Relaxed structures: Cd2GeSe4

Biaxial strain was applied to Cd2GeSe4 in the (001) plane. Positive strain is tensile. Indices refer to the conventional cell of the ordered crystal (I-42m). The atoms and the rest of the lattice relaxed, so that the only stress is the imposed one.

Cd2GeSe4 (I-42m), relaxed in LDA (GPAW):
{"group": "I-42m", "cell": {"a": 5.926, "c": 10.475}, "sites": [["Cd", "4d", 0, 0.5, 0.25], ["Ge", "2a", 0, 0, 0], ["Se", "8i", 0.2494, 0.2494, 0.3967]]}

Cd2GeSe4 (I-42m), +0.8% biaxial strain in the (001) plane, relaxed in r2SCAN (our DFT code):
{"group": "I-42m", "cell": {"a": 6.215, "c": 10.458}, "sites": [["Cd", "4d", 0, 0.5, 0.25], ["Ge", "2a", 0, 0, 0], ["Se", "8i", 0.2376, 0.2376, 0.8933]]}

Cd2GeSe4 (I-42m), +0.8% biaxial strain in the (001) plane, relaxed in PBEsol (our DFT code):
{"group": "I-42m", "cell": {"a": 6.096, "c": 10.45}, "sites": [["Cd", "4d", 0, 0.5, 0.25], ["Ge", "2a", 0, 0, 0], ["Se", "8i", 0.2446, 0.2446, 0.8956]]}

Cd2GeSe4 (I-42m), +0.8% biaxial strain in the (001) plane, relaxed in LDA (GPAW):
{"group": "I-42m", "cell": {"a": 5.974, "c": 10.359}, "sites": [["Cd", "4d", 0, 0.5, 0.25], ["Ge", "2a", 0, 0, 0], ["Se", "8i", 0.2492, 0.2492, 0.8966]]}

Cd2GeSe4 (I-42m), +1.6% biaxial strain in the (001) plane, relaxed in r2SCAN (our DFT code):
{"group": "I-42m", "cell": {"a": 6.264, "c": 10.342}, "sites": [["Cd", "4d", 0, 0.5, 0.25], ["Ge", "2a", 0, 0, 0], ["Se", "8i", 0.2362, 0.2362, 0.893]]}

Cd2GeSe4 (I-42m), +1.6% biaxial strain in the (001) plane, relaxed in PBEsol (our DFT code):
{"group": "I-42m", "cell": {"a": 6.145, "c": 10.337}, "sites": [["Cd", "4d", 0, 0.5, 0.25], ["Ge", "2a", 0, 0, 0], ["Se", "8i", 0.2432, 0.2432, 0.8954]]}

Cd2GeSe4 (I-42m), +1.6% biaxial strain in the (001) plane, relaxed in LDA (GPAW):
{"group": "I-42m", "cell": {"a": 6.021, "c": 10.242}, "sites": [["Cd", "4d", 0, 0.5, 0.25], ["Ge", "2a", 0, 0, 0], ["Se", "8i", 0.2478, 0.2478, 0.8965]]}

Cd2GeSe4 (I-42m), +2.4% biaxial strain in the (001) plane, relaxed in r2SCAN (our DFT code):
{"group": "I-42m", "cell": {"a": 6.314, "c": 10.226}, "sites": [["Cd", "4d", 0, 0.5, 0.25], ["Ge", "2a", 0, 0, 0], ["Se", "8i", 0.2349, 0.2349, 0.8926]]}

Cd2GeSe4 (I-42m), +2.4% biaxial strain in the (001) plane, relaxed in PBEsol (our DFT code):
{"group": "I-42m", "cell": {"a": 6.193, "c": 10.223}, "sites": [["Cd", "4d", 0, 0.5, 0.25], ["Ge", "2a", 0, 0, 0], ["Se", "8i", 0.2418, 0.2418, 0.8951]]}

Cd2GeSe4 (I-42m), +2.4% biaxial strain in the (001) plane, relaxed in LDA (GPAW):
{"group": "I-42m", "cell": {"a": 6.068, "c": 10.126}, "sites": [["Cd", "4d", 0, 0.5, 0.25], ["Ge", "2a", 0, 0, 0], ["Se", "8i", 0.2464, 0.2464, 0.8963]]}

Cd2GeSe4 (I-42m), +2.4% biaxial strain in the (001) plane, other dimensions held, relaxed in r2SCAN (our DFT code):
{"group": "I-42m", "cell": {"a": 6.314, "c": 10.574}, "sites": [["Cd", "4d", 0, 0.5, 0.25], ["Ge", "2a", 0, 0, 0], ["Se", "8i", 0.2323, 0.2323, 0.8906]]}

Cd2GeSe4 (I-42m), +2.4% biaxial strain in the (001) plane, other dimensions held, relaxed in PBEsol (our DFT code):
{"group": "I-42m", "cell": {"a": 6.193, "c": 10.563}, "sites": [["Cd", "4d", 0, 0.5, 0.25], ["Ge", "2a", 0, 0, 0], ["Se", "8i", 0.2391, 0.2391, 0.8928]]}

Cd2GeSe4 (I-42m), +2.4% biaxial strain in the (001) plane, other dimensions held, relaxed in LDA (GPAW):
{"group": "I-42m", "cell": {"a": 6.068, "c": 10.475}, "sites": [["Cd", "4d", 0, 0.5, 0.25], ["Ge", "2a", 0, 0, 0], ["Se", "8i", 0.2436, 0.2436, 0.8938]]}
